Relaxed surfaces of Ti6Al2N (I4/mmm)

Miller indices refer to the conventional cell with roughly a = 5.8 Å, c = 8.1 Å. A slab's termination, or an adsorbate's site, needn't be the most stable one. Unless it was free, the lattice is the bulk crystal's, which may come from another functional.

A (110) slab (6 Al, 3 N and 18 Ti atoms, net moment 2.4 μB), relaxed in r2SCAN with the first 9 atoms held:
27
Lattice="5.7342 0 0 -0.2239 5.7298 0 0 0 25.0458" pbc="T T F"
N 0 0 11.483
Ti 4.235 1.442 11.483
Ti 1.456 1.514 11.483
Ti 4.055 4.216 11.483
Ti 1.275 4.288 11.483
Al 2.867 0 13.55
Al -0.112 2.865 13.55
Ti 2.755 2.865 13.536
Ti 0 0 13.563
N 2.755 2.865 7.161
Ti 4.213 1.463 7.449
Ti 1.298 4.266 7.449
Ti 1.366 1.421 7.451
Ti 4.144 4.309 7.451
Ti 0 0 9.412
Al 2.867 0 9.385
Al -0.112 2.865 9.385
Ti 2.755 2.865 9.405
Ti 4.254 1.424 15.643
N 2.755 2.865 15.596
Ti 1.257 4.306 15.643
Ti 1.289 1.34 15.673
Ti 4.222 4.39 15.673
Al 2.867 0 17.593
Al -0.112 2.865 17.593
Ti 2.755 2.865 17.618
Ti 0 0 17.697

A (101) slab (6 Al, 3 N and 18 Ti atoms, net moment 8.3 μB), relaxed in r2SCAN:
27
Lattice="5.7342 0 0 2.7551 5.0289 0 0 0 26.6064" pbc="T T F"
Al 0.15 0.089 7.314
Ti 4.388 2.599 7.355
Ti 2.994 0.077 7.456
Ti 1.506 2.589 7.456
N 3.004 1.78 8.579
Ti 1.565 0.927 9.845
Ti 4.505 0.934 9.774
Ti 2.984 3.502 9.774
Al 5.852 3.466 9.751
Al 3.098 1.835 12.122
Ti 5.968 1.821 12.115
Ti 4.464 4.359 12.115
Ti 7.407 4.388 12.066
N 5.958 3.529 13.303
Al 0.328 0.194 14.484
Ti 3.193 0.209 14.492
Ti 1.718 2.7 14.492
Ti 4.509 2.671 14.54
Ti 1.862 1.103 16.761
Ti 4.656 1.096 16.832
Ti 3.198 3.557 16.832
Al 6.065 3.593 16.855
N 0.422 0.25 18.028
Ti 6.167 1.953 19.151
Ti 4.676 4.47 19.151
Al 3.277 1.941 19.292
Ti 7.528 4.46 19.251

A (211) slab (10 Al, 5 N and 30 Ti atoms, net moment 13 μB), relaxed in r2SCAN with the first 14 atoms held:
45
Lattice="5.7342 0 0 2.5313 9.5368 0 0 0 27.163" pbc="T T F"
Ti 1.456 4.947 12.316
Ti 4.235 4.882 12.348
Al 0.112 0.105 12.352
Ti 2.979 0.111 12.363
N 5.734 3.582 12.972
Ti 4.278 2.218 13.628
Ti 1.499 2.283 13.597
Ti 2.755 7.054 13.581
Al 5.622 7.06 13.593
Al 2.867 4.478 14.835
Ti 5.734 4.484 14.847
Ti 4.211 9.32 14.8
Ti 6.99 9.255 14.831
N 2.755 7.955 15.456
Ti 7.052 5.747 7.597
Ti 4.128 5.77 7.59
N 2.754 4.36 7.876
Al 2.688 7.942 8.589
Ti 5.547 8.042 8.587
Ti 4.214 3.199 8.725
Ti 1.355 3.167 8.76
Ti 4.423 0.603 9.826
Ti 1.507 0.539 9.92
Ti 2.751 5.242 9.927
Al 5.624 5.305 9.879
N 5.533 8.758 10.445
Al 2.866 2.689 11.102
Ti 5.735 2.675 11.112
Ti 4.087 7.415 11.148
Ti 7.021 7.465 11.114
Ti 3 1.879 16.054
Al 5.866 1.882 16.101
Ti 7.025 6.6 16.142
Ti 4.251 6.678 16.068
Ti 1.499 4.108 17.335
Ti 4.454 4.212 17.305
Ti 2.739 8.823 17.344
Al 5.606 8.842 17.338
N 3.013 2.775 17.894
Al 2.887 6.247 18.448
Ti 1.625 1.44 18.614
Ti 4.468 1.493 18.554
Ti 5.755 6.27 18.583
Ti 3.042 3.704 19.642
Al 5.87 3.583 19.681
